Relaxed structures: R-3c IrF3(10-14) on F-43m ZnSe(110)

2 cells of IrF3(10-14) on 3 of ZnSe(110), with [20-2-1] along [1-1-2]; the film is strained by +0.0% and −4.5% in the plane and +1.2% along its normal. The learned potential PET-MAD placed the film on the substrate, for up to three pairs of terminations. DFT then relaxed up to 6 Å on each side of the interface, with the rest of the substrate held and the rest of the film rigid, and the same atoms of each slab alone.

The interface (84 F, 28 Ir, 30 Se and 30 Zn atoms), relaxed in r2SCAN+rVV10:
172
Lattice="3.9914 5.6447 0 -7.9828 5.6447 0 0 0 51.2" pbc="T T F"
Se -3.995 4.356 6.572
Se -0.003 4.356 6.572
Se -3.995 10.001 6.572
Zn -2 3.236 7.205
Zn 1.991 3.236 7.205
Zn -2 8.88 7.205
Zn -3.991 5.633 8.641
Zn 0.001 5.633 8.641
Zn -3.991 11.277 8.641
Se -5.988 7.052 8.742
Se -1.996 7.052 8.742
Se 1.995 7.052 8.742
Zn -1.994 2.833 10.741
Zn 1.997 2.833 10.741
Se -3.991 4.252 10.697
Se 0 4.252 10.697
Zn -1.994 8.478 10.741
Se -3.991 9.897 10.697
Zn 0 0 12.71
Se -1.996 1.411 12.71
Zn -3.991 5.645 12.71
Zn 0 5.645 12.71
Se -5.987 7.056 12.71
Se -1.996 7.056 12.71
Zn -1.996 2.822 14.706
Zn 1.996 2.822 14.706
Se -3.991 4.234 14.706
Se 0 4.234 14.706
Zn -1.996 8.467 14.706
Se -3.991 9.878 14.706
Zn 0 0 16.702
Se -1.996 1.411 16.702
Zn -3.991 5.645 16.702
Zn 0 5.645 16.702
Se -5.987 7.056 16.702
Se -1.996 7.056 16.702
Zn -1.996 2.822 18.698
Zn 1.996 2.822 18.698
Se -3.991 4.234 18.698
Se 0 4.234 18.698
Zn -1.996 8.467 18.698
Se -3.991 9.878 18.698
Zn -0.045 5.728 20.623
Zn -4.021 5.642 20.681
Zn -7.902 5.667 20.66
Se 2.026 7.018 20.664
Se -5.946 7.129 20.712
Se -2.063 7.067 20.817
Se -4.116 4.008 22.499
Se -0.005 4.177 22.513
Zn -2.05 2.851 22.61
Zn -5.812 8.688 22.624
Se -3.831 10.042 22.729
Zn -2.104 8.277 23.091
Zn 0.29 0.522 24.412
Zn 0.331 5.499 24.389
Se -5.472 7.236 24.506
Se -1.958 1.479 24.573
Zn -4.114 5.087 24.612
F -1.922 9.799 25.21
Se -2.34 6.64 25.255
F -3.351 3.747 25.889
F 1.163 4.694 25.99
F 0.395 0.67 26.334
F -0.719 3.227 26.612
F -4.228 9.552 26.607
Ir -4.364 7.56 26.703
Ir -2.429 2.259 26.815
Ir -0.607 5.215 26.783
Ir -6.495 4.827 27.016
F -4.683 5.64 27.112
F -0.204 7.101 27.141
F -6.112 8.091 27.745
F -2.302 5.347 27.815
F 2.363 6.318 27.823
F -1.479 8.958 27.79
F 0.372 4.74 28.551
F -3.551 7.637 28.608
F -2.838 2.977 28.71
F -6.887 5.668 28.783
Ir 1.37 3.288 29.521
F -4.834 9.799 29.535
Ir -0.669 0.488 29.585
F -0.434 2.455 29.552
Ir -4.611 3.281 29.595
F -4.434 5.265 29.636
Ir -2.654 6.14 29.598
F -0.845 6.955 29.61
F -1.72 4.601 30.486
F 1.557 6.519 30.452
F -5.672 7.428 30.463
F -2.395 9.266 30.485
F 0.249 0.361 31.38
F -3.742 3.183 31.38
F 0.953 4.098 31.378
F -3.038 6.92 31.378
F -1.023 2.494 32.264
Ir -0.813 4.462 32.265
F -5.014 5.316 32.264
F -0.605 6.431 32.269
Ir -4.804 7.284 32.265
Ir 1.182 7.286 32.265
F -4.596 9.254 32.269
Ir -2.809 10.108 32.265
F -2.575 4.822 33.151
F 2.108 5.744 33.154
F -6.566 7.644 33.151
F -1.883 8.566 33.154
F -3.214 2.437 34.06
F 0.073 4.345 34.062
F -7.206 5.259 34.06
F -3.919 7.167 34.062
Ir 1.006 2.803 34.947
Ir -2.986 5.625 34.947
Ir 3.003 5.623 34.947
F -1.199 6.478 34.946
Ir -0.989 8.446 34.947
F -5.19 9.3 34.946
F -0.781 1.948 34.951
F -4.773 4.771 34.951
F -2.06 4.083 35.836
F 1.241 5.983 35.834
F -6.051 6.906 35.836
F -2.751 8.806 35.834
F 0.601 3.599 36.742
F 3.888 5.507 36.744
F -3.391 6.421 36.742
F -0.104 8.329 36.744
F -1.375 1.995 37.628
Ir -1.165 3.963 37.629
F -5.367 4.817 37.628
F -0.958 5.933 37.633
Ir -5.157 6.785 37.629
Ir 0.829 6.787 37.629
F -4.949 8.755 37.633
Ir -3.162 9.609 37.629
F -2.927 4.323 38.516
F 1.755 5.245 38.518
F -6.919 7.145 38.516
F -2.236 8.067 38.518
F -0.283 3.809 39.429
F -4.274 6.631 39.429
F 0.421 7.595 39.42
F -3.571 10.417 39.42
F -1.146 1.434 40.337
Ir 0.658 2.273 40.337
F -5.138 4.256 40.337
Ir -3.333 5.095 40.337
Ir 2.646 5.107 40.324
F -1.537 5.952 40.331
Ir -1.346 7.93 40.324
F -5.529 8.774 40.331
F -2.396 3.577 41.259
F 0.901 5.367 41.282
F -6.388 6.399 41.259
F -3.09 8.19 41.282
F -0.378 7.877 42.068
F -4.369 10.699 42.068
F 0.284 2.97 42.189
F -3.707 5.793 42.189
Ir -1.449 3.476 43.027
Ir -5.44 6.298 43.027
F -1.659 1.477 43.097
F -5.651 4.3 43.097
F -1.282 5.479 43.101
Ir 0.505 6.324 43.053
F -5.273 8.302 43.101
Ir -3.486 9.146 43.053
F 1.04 4.787 44.052
F -2.951 7.61 44.052
F 0.21 7.385 44.601
F -3.781 10.207 44.601

The strained slab of R-3c IrF3(10-14) alone (84 F and 28 Ir atoms), relaxed in r2SCAN+rVV10:
112
Lattice="3.9914 5.6447 0 -7.9828 5.6447 0 0 0 33.6" pbc="T T F"
F -2.164 9.548 7.142
F -2.883 3.473 7.336
F 0.991 4.854 7.394
F -7.233 6.384 7.794
F -0.215 6.999 8.581
Ir -2.414 2.239 8.683
F -0.599 3.036 8.691
Ir -6.51 4.888 8.722
Ir -0.366 5.013 8.693
F -4.71 5.75 8.681
Ir -4.532 7.742 8.743
F -4.335 9.722 8.705
F 1.693 2.581 9.595
F -1.579 8.96 9.65
F -2.185 5.264 9.662
F 2.333 6.26 9.699
F -2.875 2.763 10.541
F -6.903 5.833 10.499
F -3.565 7.594 10.51
F 0.26 4.807 10.561
F -0.475 2.443 11.44
Ir 1.311 3.301 11.407
F -4.452 5.213 11.395
Ir -2.66 6.066 11.42
Ir 3.318 6.114 11.423
F -0.865 6.908 11.429
Ir -0.653 8.876 11.409
F -4.87 9.784 11.399
F -1.749 4.534 12.333
F 1.552 6.422 12.333
F -5.705 7.423 12.3
F -2.404 9.29 12.304
F 0.22 0.32 13.227
F -3.772 3.143 13.227
F 0.924 4.057 13.226
F -3.068 6.879 13.226
F -1.052 2.453 14.111
Ir -0.842 4.421 14.113
F -5.043 5.275 14.111
F -0.634 6.391 14.117
Ir -4.834 7.243 14.113
Ir 1.152 7.245 14.113
F -4.626 9.213 14.117
Ir -2.839 10.067 14.113
F -2.604 4.781 14.999
F 2.078 5.703 15.002
F -6.596 7.603 14.999
F -1.913 8.526 15.002
F -3.244 2.396 15.908
F 0.043 4.304 15.91
F -7.235 5.219 15.908
F -3.948 7.127 15.91
F -0.811 1.908 16.799
Ir 0.976 2.762 16.795
F -4.802 4.73 16.799
Ir -3.015 5.584 16.795
Ir 2.973 5.583 16.795
F -1.229 6.437 16.794
Ir -1.018 8.405 16.795
F -5.22 9.259 16.794
F -2.089 4.043 17.684
F 1.211 5.943 17.681
F -6.081 6.865 17.684
F -2.781 8.765 17.681
F 0.571 3.558 18.59
F 3.858 5.466 18.592
F -3.42 6.38 18.59
F -0.133 8.288 18.592
F -1.405 1.954 19.476
Ir -1.195 3.922 19.477
F -5.396 4.776 19.476
F -0.987 5.892 19.481
Ir -5.186 6.744 19.477
Ir 0.8 6.746 19.477
F -4.979 8.714 19.481
Ir -3.192 9.568 19.477
F -2.957 4.282 20.363
F 1.726 5.204 20.366
F -6.948 7.104 20.363
F -2.266 8.027 20.366
F -0.313 3.768 21.276
F -4.304 6.59 21.276
F 0.391 7.554 21.268
F -3.6 10.376 21.268
F -1.176 1.393 22.185
Ir 0.629 2.232 22.185
F -5.167 4.216 22.185
Ir -3.363 5.054 22.185
Ir 2.616 5.067 22.171
F -1.567 5.911 22.179
Ir -1.375 7.889 22.171
F -5.558 8.733 22.179
F -2.426 3.536 23.107
F 0.871 5.327 23.13
F -6.417 6.359 23.107
F -3.12 8.149 23.13
F -0.407 7.836 23.916
F -4.399 10.659 23.916
F 0.255 2.929 24.036
F -3.737 5.752 24.036
F -1.689 1.437 24.944
Ir -1.478 3.435 24.874
F -5.68 4.259 24.944
F -1.311 5.439 24.948
Ir -5.47 6.257 24.874
Ir 0.476 6.283 24.9
F -5.303 8.261 24.948
Ir -3.516 9.106 24.9
F 1.011 4.747 25.9
F -2.981 7.569 25.9
F 0.181 7.344 26.449
F -3.811 10.166 26.449

The strained slab of R-3c IrF3(10-14) alone (84 F and 28 Ir atoms), relaxed in r2SCAN+rVV10:
112
Lattice="3.9914 5.6447 0 -7.9828 5.6447 0 0 0 32" pbc="T T F"
F -0.775 3.705 6.638
F 3.186 5.137 6.635
F -4.766 6.528 6.638
F -0.806 7.959 6.635
F 0.815 1.364 7.86
F -3.177 4.186 7.86
Ir -1.353 4.987 7.91
F 0.445 5.858 7.862
Ir -5.344 7.809 7.91
Ir 0.593 7.845 7.91
F -3.546 8.681 7.863
Ir -3.398 10.667 7.91
F -1.586 1.978 8.883
F 1.825 3.8 8.882
F -5.577 4.8 8.883
F -2.167 6.622 8.882
F -0.899 4.431 9.757
F -4.889 7.254 9.756
F -0.082 8.089 9.756
F -4.073 10.912 9.757
Ir -1.103 1.143 10.619
F 0.683 2.001 10.622
Ir -5.095 3.966 10.619
Ir 0.876 3.977 10.619
F -3.309 4.824 10.622
F 1.09 5.947 10.62
Ir -3.115 6.8 10.619
F -2.902 8.77 10.621
F -2.033 2.671 11.527
F -6.024 5.493 11.527
F -1.366 6.433 11.527
F -5.358 9.255 11.527
F 0.001 4.094 12.435
F 3.289 6.004 12.437
F -3.99 6.916 12.435
F -0.702 8.826 12.437
F 1.273 1.963 13.326
Ir -2.928 2.816 13.322
F -2.719 4.785 13.326
Ir -6.92 5.638 13.322
Ir -0.931 5.638 13.322
F 0.855 6.492 13.32
Ir -4.922 8.46 13.322
F -3.137 9.314 13.32
F -1.166 2.457 14.211
F 2.134 4.357 14.208
F -5.158 5.279 14.211
F -1.857 7.179 14.208
F -3.814 2.932 15.117
F -0.526 4.842 15.119
F -7.805 5.755 15.117
F -4.517 7.664 15.119
Ir -0.754 1.654 16.004
F 1.031 2.508 16.003
Ir -4.746 4.476 16.004
Ir 1.239 4.476 16.004
F -2.96 5.33 16.003
F 1.449 6.446 16.008
Ir -2.752 7.299 16.004
F -2.542 9.268 16.008
F -1.681 3.195 16.89
F -5.673 6.017 16.89
F -0.99 6.94 16.893
F -4.981 9.762 16.893
F -0.349 0.858 17.801
F -4.341 3.68 17.801
F 0.354 4.593 17.799
F -3.638 7.415 17.799
F 1.626 2.462 18.69
Ir -2.576 3.315 18.686
F -2.366 5.284 18.69
Ir -6.567 6.137 18.686
Ir -0.578 6.137 18.686
F 1.208 6.99 18.685
Ir -4.569 8.959 18.686
F -2.784 9.813 18.685
F -0.814 2.956 19.575
F 2.487 4.855 19.572
F -4.805 5.778 19.575
F -1.505 7.678 19.572
F -3.46 3.46 20.483
F -0.142 5.354 20.484
F -7.451 6.283 20.483
F -4.133 8.176 20.484
Ir -0.395 2.173 21.394
F 1.402 3.016 21.404
Ir -4.387 4.995 21.394
Ir 1.613 4.987 21.393
F -2.59 5.838 21.404
F 1.809 6.962 21.407
Ir -2.378 7.809 21.393
F -2.183 9.784 21.407
F -1.35 3.715 22.295
F -5.342 6.537 22.295
F -0.608 7.42 22.296
F -4.6 10.242 22.296
F 0.078 1.36 23.155
F -3.913 4.182 23.155
F 0.689 5.156 23.155
F -3.302 7.978 23.155
Ir -2.108 3.964 24.125
Ir -6.099 6.786 24.125
Ir -0.111 6.789 24.126
Ir -4.102 9.611 24.126
F -2.288 1.96 24.21
F 2.052 3.124 24.226
F -6.279 4.782 24.21
F -1.939 5.946 24.226
F -0.673 3.932 25.375
F 3.381 5.313 25.374
F -4.665 6.754 25.375
F -0.61 8.135 25.374

The interface (84 F, 28 Ir, 30 Se and 30 Zn atoms), relaxed in r2SCAN+rVV10:
172
Lattice="3.9914 5.6447 0 -7.9828 5.6447 0 0 0 51.84" pbc="T T F"
Se -3.995 4.356 6.75
Se -0.003 4.356 6.75
Se -3.995 10.001 6.75
Zn -2 3.236 7.382
Zn 1.991 3.236 7.382
Zn -2 8.88 7.382
Zn -3.991 5.633 8.818
Zn 0.001 5.633 8.818
Zn -3.991 11.277 8.818
Se -5.988 7.052 8.919
Se -1.996 7.052 8.919
Se 1.995 7.052 8.919
Zn -1.994 2.833 10.918
Zn 1.997 2.833 10.918
Se -3.991 4.252 10.874
Se 0 4.252 10.874
Zn -1.994 8.478 10.918
Se -3.991 9.897 10.874
Zn 0 0 12.888
Se -1.996 1.411 12.888
Zn -3.991 5.645 12.888
Zn 0 5.645 12.888
Se -5.987 7.056 12.888
Se -1.996 7.056 12.888
Zn -1.996 2.822 14.883
Zn 1.996 2.822 14.883
Se -3.991 4.234 14.883
Se 0 4.234 14.883
Zn -1.996 8.467 14.883
Se -3.991 9.878 14.883
Zn 0 0 16.879
Se -1.996 1.411 16.879
Zn -3.991 5.645 16.879
Zn 0 5.645 16.879
Se -5.987 7.056 16.879
Se -1.996 7.056 16.879
Zn -1.996 2.822 18.875
Zn 1.996 2.822 18.875
Se -3.991 4.234 18.875
Se 0 4.234 18.875
Zn -1.996 8.467 18.875
Se -3.991 9.878 18.875
Zn 0.033 0.068 20.797
Zn -0.01 5.746 20.767
Se -1.996 1.458 20.946
Zn -3.981 5.616 20.885
Se -5.936 7.084 20.89
Se -2.017 7.08 20.929
Se -0.011 4.181 22.6
Se -3.839 9.884 22.723
Zn 2.074 2.99 22.806
Se -4.084 4.247 22.92
Zn -2.038 2.898 23.02
Zn -1.974 8.33 23.117
Zn 0.151 0.324 24.393
Zn 0.225 5.29 24.706
Se -2.041 6.395 24.82
Zn -4.424 5.606 24.98
Se 1.953 6.925 24.99
Se -5.998 7.512 24.961
F -0.38 8.509 25.426
F -0.345 3.515 25.506
F -4.458 10.193 25.701
F -5.744 4.814 26.208
F 1.084 4.925 26.885
Ir 0.88 2.936 26.961
Ir -2.817 6.213 27.022
F -3.042 4.197 27.135
Ir 2.867 5.825 27.059
F -2.711 8.191 27.178
Ir -0.891 9.004 27.225
F 0.645 0.997 27.305
F -0.694 3.634 28.103
F -4.642 6.29 28.144
F -0.001 7.383 28.052
F -4.22 10.065 28.234
F 1.878 2.871 28.737
F -1.48 1.275 28.75
F -2.113 5.95 28.964
F -5.386 3.961 29.095
F 0.669 5.257 29.789
Ir 0.869 7.235 29.846
F -2.926 3.568 29.883
Ir -1.137 4.429 29.855
F -6.944 6.33 29.918
Ir -5.137 7.16 29.855
F -3.359 8.029 29.88
Ir -3.177 10.006 29.915
F -0.193 2.896 30.755
F 3.036 4.771 30.757
F -4.194 5.671 30.79
F -0.877 7.552 30.793
F -1.541 5.192 31.674
F 1.747 7.1 31.676
F -5.532 8.014 31.674
F -2.245 9.922 31.676
F 0.475 0.765 32.56
Ir 0.685 2.733 32.561
F -3.517 3.588 32.56
F 0.893 4.703 32.566
Ir -3.307 5.556 32.561
Ir 2.679 5.557 32.561
F -3.099 7.525 32.566
Ir -1.312 8.38 32.561
F -1.077 3.093 33.448
F -5.069 5.916 33.448
F -0.386 6.838 33.45
F -4.378 9.66 33.45
F 1.57 2.617 34.358
F -2.421 5.439 34.358
F 2.274 6.353 34.356
F -1.717 9.176 34.356
F -3.275 3.042 35.248
Ir -1.488 3.897 35.243
F 0.298 4.749 35.242
F -7.267 5.865 35.248
Ir -5.48 6.719 35.243
Ir 0.508 6.717 35.243
F -3.693 7.572 35.242
Ir -3.483 9.54 35.243
F -0.563 2.355 36.132
F 2.738 4.255 36.13
F -4.554 5.177 36.132
F -1.254 7.077 36.13
F -1.893 4.693 37.039
F 1.394 6.601 37.04
F -5.885 7.515 37.039
F -2.598 9.423 37.04
F 0.122 0.266 37.924
Ir 0.332 2.235 37.925
F -3.869 3.089 37.924
F 0.54 4.204 37.93
Ir -3.659 5.057 37.925
Ir 2.327 5.058 37.925
F -3.452 7.027 37.93
Ir -1.665 7.881 37.925
F -1.43 2.594 38.812
F -5.421 5.417 38.812
F -0.739 6.339 38.815
F -4.73 9.162 38.815
F 1.216 2.096 39.722
F -2.775 4.918 39.722
F 1.907 5.848 39.721
F -2.084 8.671 39.721
Ir -1.856 3.369 40.622
F -0.061 4.217 40.633
Ir -5.847 6.192 40.622
Ir 0.138 6.192 40.621
F -4.052 7.039 40.633
F 0.34 8.167 40.631
Ir -3.853 9.015 40.621
F -3.652 10.99 40.631
F -0.952 1.861 41.59
F 2.406 3.72 41.581
F -4.943 4.684 41.59
F -1.585 6.542 41.581
F -2.221 4.161 42.428
F 0.993 6.093 42.432
F -6.213 6.984 42.428
F -2.999 8.915 42.432
Ir 0.116 1.883 43.389
Ir -3.875 4.706 43.389
Ir 2.092 4.734 43.383
Ir -1.9 7.556 43.383
F -0.067 8.337 43.422
F -4.059 11.159 43.422
F 0.26 3.872 43.465
F -3.731 6.694 43.465
F 1.036 1.938 45.05
F -2.955 4.76 45.05
F 1.881 5.636 45.044
F -2.111 8.458 45.044

The strained slab of R-3c IrF3(10-14) alone (84 F and 28 Ir atoms), relaxed in r2SCAN+rVV10:
112
Lattice="3.9914 5.6447 0 -7.9828 5.6447 0 0 0 33.6" pbc="T T F"
F -1.378 1.43 7.248
F 2.023 3.222 7.17
F -4.122 6.268 7.258
F -1.4 6.535 7.739
F -3.307 8.306 8.419
F 0.882 1.274 8.741
Ir 1.117 3.261 8.79
F 1.234 5.259 8.762
Ir 3.031 6.14 8.799
Ir -3.086 6.305 8.802
F -3.131 4.421 8.888
Ir -1.421 8.103 9.048
F 0.349 7.539 9.664
F -0.636 3.516 9.822
F -4.8 6.303 9.807
F -4.21 10.187 9.859
F -1.546 9.521 10.467
F -2.078 5.919 10.642
F -1.312 1.04 10.684
F 1.691 3.019 10.7
Ir -1.125 4.395 11.545
F 0.681 5.234 11.53
Ir 0.927 7.205 11.538
F -3.41 8.025 11.527
F -2.9 3.533 11.569
F -6.985 6.322 11.592
Ir -5.209 7.183 11.561
Ir -3.188 9.996 11.555
F -4.225 5.674 12.446
F -0.853 7.608 12.427
F -0.244 2.843 12.469
F 3.065 4.718 12.477
F -1.564 5.166 13.362
F 1.723 7.074 13.364
F -5.555 7.988 13.362
F -2.268 9.896 13.364
F 0.452 0.74 14.248
Ir 0.662 2.708 14.249
F -3.54 3.562 14.248
Ir -3.33 5.53 14.249
Ir 2.656 5.532 14.249
Ir -1.335 8.354 14.249
F 0.87 4.677 14.253
F -3.122 7.5 14.253
F -1.1 3.068 15.136
F -5.092 5.89 15.136
F -0.409 6.812 15.138
F -4.401 9.635 15.138
F 1.547 2.591 16.046
F -2.444 5.413 16.046
F 2.251 6.328 16.044
F -1.74 9.15 16.044
F -3.298 3.017 16.936
Ir -1.512 3.871 16.931
F 0.275 4.724 16.93
F -7.29 5.839 16.936
Ir -5.503 6.693 16.931
Ir 0.485 6.692 16.931
F -3.716 7.546 16.93
Ir -3.506 9.514 16.931
F -0.586 2.329 17.82
F 2.715 4.229 17.818
F -4.577 5.152 17.82
F -1.277 7.052 17.818
F -1.917 4.667 18.726
F 1.371 6.575 18.728
F -5.908 7.489 18.726
F -2.621 9.397 18.728
F 0.099 0.241 19.612
Ir 0.309 2.209 19.613
F -3.892 3.063 19.612
F 0.517 4.178 19.618
Ir -3.683 5.031 19.613
Ir 2.304 5.033 19.613
F -3.475 7.001 19.618
Ir -1.688 7.855 19.613
F -1.453 2.569 20.5
F -5.445 5.391 20.5
F -0.762 6.313 20.502
F -4.753 9.136 20.502
F 1.193 2.07 21.41
F -2.799 4.893 21.41
F 1.884 5.823 21.409
F -2.107 8.645 21.409
Ir -1.879 3.344 22.31
F -0.084 4.191 22.321
Ir -5.87 6.166 22.31
Ir 0.115 6.167 22.309
F -4.075 7.014 22.321
F 0.317 8.142 22.319
Ir -3.876 8.989 22.309
F -3.675 10.964 22.319
F -0.975 1.836 23.278
F 2.383 3.694 23.269
F -4.966 4.658 23.278
F -1.608 6.516 23.269
F -2.244 4.136 24.116
F 0.97 6.067 24.12
F -6.236 6.958 24.116
F -3.022 8.889 24.12
Ir 0.093 1.858 25.077
Ir -3.898 4.68 25.077
Ir 2.069 4.708 25.071
Ir -1.923 7.53 25.071
F -0.09 8.311 25.11
F -4.082 11.133 25.11
F 0.237 3.846 25.153
F -3.754 6.668 25.153
F 1.013 1.912 26.738
F -2.978 4.734 26.738
F 1.858 5.61 26.732
F -2.134 8.433 26.732
